Relaxed structures from a DFT study of gaseous InMe2(CH2SiMe3); name: dimethyl(trimethylsilylmethyl)indium

They can include metastable forms and fragments. An ion may have rearranged or come apart. Learned potentials proposed many of the starting structures.

The neutral form of InMe2(CH2SiMe3) (6 C, 17 H, 1 In and 1 Si atoms, singlet), relaxed in ωB97X-D3(BJ):
25
pbc="F F F"
In -1.383 1.198 -0.145
C -2.877 0.178 1.02
H -2.957 -0.867 0.678
H -2.618 0.162 2.09
H -3.869 0.64 0.902
C -1.841 2.085 -2.05
H -1.587 3.157 -2.046
H -2.902 1.979 -2.319
H -1.234 1.609 -2.837
C 0.62 -1.558 1.712
Si 1.256 -0.485 0.313
C 3.124 -0.615 0.218
C 0.531 -1.14 -1.304
C 0.653 1.256 0.548
H 0.903 -2.613 1.566
H -0.478 -1.51 1.784
H 1.033 -1.229 2.679
H 3.588 -0.24 1.144
H 3.52 -0.017 -0.619
H 3.449 -1.658 0.073
H -0.568 -1.247 -1.255
H 0.926 -2.139 -1.547
H 0.766 -0.472 -2.149
H 1.227 1.971 -0.061
H 0.719 1.556 1.606

The cation of InMe2(CH2SiMe3) (6 C, 17 H, 1 In and 1 Si atoms, charge +1, doublet), relaxed in ωB97X-D3(BJ):
25
pbc="F F F"
In -1.612 0.98 -0.411
C -2.747 0.03 1.079
H -2.736 -1.057 0.917
H -2.329 0.252 2.071
H -3.786 0.387 1.036
C -1.2 2.093 -2.141
H -1.54 3.129 -2.001
H -1.736 1.654 -2.996
H -0.121 2.09 -2.344
C 0.673 -1.598 1.795
Si 1.057 -0.521 0.334
C 2.864 -0.429 -0.095
C 0.113 -1.137 -1.185
C 0.541 1.257 0.757
H 0.979 -2.637 1.591
H -0.4 -1.607 2.038
H 1.222 -1.259 2.688
H 3.455 -0.043 0.749
H 3.042 0.219 -0.968
H 3.236 -1.438 -0.337
H -0.957 -1.38 -1.04
H 0.564 -2.113 -1.432
H 0.239 -0.508 -2.078
H 0.947 2.109 0.195
H 0.234 1.527 1.777

The anion of InMe2(CH2SiMe3) (6 C, 17 H, 1 In and 1 Si atoms, charge -1, doublet), relaxed in ωB97X-D3(BJ):
25
pbc="F F F"
In -0.907 1.319 1.675
C -2.024 -0.576 2.024
H -2.211 -1.113 1.076
H -1.484 -1.258 2.704
H -3.003 -0.351 2.481
C -2.041 2.566 0.221
H -2.448 1.936 -0.592
H -2.885 3.088 0.702
H -1.385 3.329 -0.235
C -0.371 -0.243 -1.653
Si 1.085 -0.403 -0.467
C 0.974 -2.083 0.38
C 2.635 -0.475 -1.564
C 1.115 0.954 0.764
H -0.374 0.75 -2.133
H -1.326 -0.348 -1.115
H -0.331 -1.01 -2.445
H 1.847 -2.243 1.036
H 0.947 -2.903 -0.357
H 0.069 -2.144 1.003
H 2.751 0.463 -2.134
H 2.59 -1.309 -2.286
H 3.541 -0.603 -0.948
H 1.392 1.916 0.299
H 1.844 0.743 1.565

The neutral form of InMe(CH2SiMe3) (5 C, 14 H, 1 In and 1 Si atoms, doublet), relaxed in ωB97X-D3(BJ):
21
pbc="F F F"
In 2.437 0.994 -0.044
C 2.692 -0.104 -1.918
H 2.089 0.372 -2.71
H 3.743 -0.144 -2.238
H 2.327 -1.135 -1.78
C -1.122 -0.346 -1.242
Si -0.703 0.106 0.529
C -2.29 0.414 1.481
C 0.203 -1.339 1.326
C 0.417 1.595 0.545
H -1.66 0.475 -1.742
H -0.215 -0.561 -1.829
H -1.765 -1.24 -1.279
H -2.077 0.662 2.533
H -2.853 1.255 1.046
H -2.943 -0.474 1.468
H 1.091 -1.635 0.739
H 0.541 -1.083 2.344
H -0.442 -2.229 1.4
H 0.07 2.36 -0.171
H 0.46 2.059 1.543

The cation of InMe(CH2SiMe3) (5 C, 14 H, 1 In and 1 Si atoms, charge +1, singlet), relaxed in ωB97X-D3(BJ):
21
pbc="F F F"
In 1.721 0.758 -0.772
C 3.052 -0.12 -2.107
H 2.747 0.118 -3.137
H 4.067 0.264 -1.929
H 3.042 -1.211 -1.966
C -1.252 -0.311 -1.165
Si -0.876 0.082 0.637
C -2.398 0.494 1.609
C 0.103 -1.344 1.355
C 0.339 1.536 0.55
H -1.664 0.561 -1.699
H -0.373 -0.676 -1.736
H -1.992 -1.123 -1.242
H -2.143 0.76 2.647
H -2.937 1.343 1.162
H -3.085 -0.366 1.639
H 0.991 -1.611 0.749
H 0.454 -1.125 2.376
H -0.512 -2.257 1.403
H -0.103 2.447 0.118
H 0.82 1.782 1.508

The anion of InMe(CH2SiMe3) (5 C, 14 H, 1 In and 1 Si atoms, charge -1, singlet), relaxed in ωB97X-D3(BJ):
21
pbc="F F F"
In 0.004 -2.452 1.147
C 1.222 -3.152 -0.652
H 1.155 -2.425 -1.484
H 0.934 -4.149 -1.036
H 2.287 -3.2 -0.347
C -1.674 1.148 1.393
Si -0.22 0.791 0.244
C -0.922 0.018 -1.331
C 0.452 2.488 -0.288
C 0.969 -0.33 1.052
H -1.329 1.657 2.31
H -2.157 0.205 1.699
H -2.43 1.79 0.909
H -0.114 -0.226 -2.04
H -1.632 0.696 -1.836
H -1.452 -0.924 -1.107
H -0.327 3.107 -0.768
H 0.841 3.041 0.584
H 1.283 2.368 -1.004
H 1.904 -0.455 0.478
H 1.205 0.004 2.077
